Relaxed surfaces of Ni15O16 (P-1)

Miller indices refer to the conventional cell with roughly a = 6.5 Å, b = 6.5 Å, c = 7.7 Å, alpha = 115.0°, beta = 90.0°, gamma = 72.5°. A slab's termination, or an adsorbate's site, needn't be the most stable one. Unless it was free, the lattice is the bulk crystal's, which may come from another functional.

A (010) slab (30 Ni and 32 O atoms, net moment 0.5 μB), relaxed in r2SCAN with the first 25 atoms held:
62
Lattice="6.5366 0 0 0.0179 7.7427 0 0 0 25.8453" pbc="T T F"
Ni 3.311 5.004 10.798
Ni 6.528 1.106 10.877
O 1.967 0.569 11.178
O 5.244 4.428 11.188
Ni 0.68 3.914 11.517
Ni 3.976 0.033 11.597
O 5.913 7.123 11.77
O 2.636 3.325 11.896
Ni 4.627 2.728 12.271
Ni 1.299 6.683 12.258
O 0.095 2.332 12.525
O 3.291 6.104 12.59
Ni 1.91 1.66 12.944
Ni 5.269 5.599 12.947
O 3.772 1.155 13.255
O 0.672 5.005 13.296
Ni 2.637 4.44 13.637
O 4.602 3.875 13.979
O 1.502 7.725 14.02
Ni 6.542 3.281 14.328
Ni 3.364 7.219 14.331
O 1.983 2.776 14.685
O 5.179 6.547 14.749
Ni 3.975 2.197 15.017
Ni 0.647 6.152 15.004
O 1.426 3.246 7.271
Ni 3.219 2.681 7.514
O 5.071 2.037 7.846
Ni 0.489 1.764 8.032
O 2.764 0.998 8.481
O 6.11 4.913 8.554
Ni 1.321 4.371 8.749
Ni 4.572 0.533 8.815
O 6.454 0.092 9.105
O 3.172 3.852 9.132
Ni 5.232 3.389 9.366
Ni 1.98 7.243 9.447
O 0.652 2.726 9.823
O 3.973 6.767 9.813
Ni 5.909 6.077 10.05
Ni 2.624 2.206 10.168
O 1.366 5.544 10.331
O 4.593 1.704 10.523
O 2.643 5.556 15.367
O 5.854 1.754 15.612
Ni 1.232 1.098 15.72
Ni 4.594 4.974 15.755
O 6.541 4.449 16.077
O 3.354 0.566 16.189
Ni 5.335 7.717 16.38
Ni 1.941 3.92 16.454
O 0.673 7.139 16.758
O 3.927 3.296 16.882
Ni 2.648 6.659 17.1
Ni 5.98 2.863 17.273
O 1.293 2.248 17.385
O 4.611 6.155 17.448
Ni 3.041 1.763 17.645
Ni 0.12 5.508 17.869
O 2.093 5.114 18.099
Ni 3.945 4.591 18.428
O 5.721 4.074 18.712
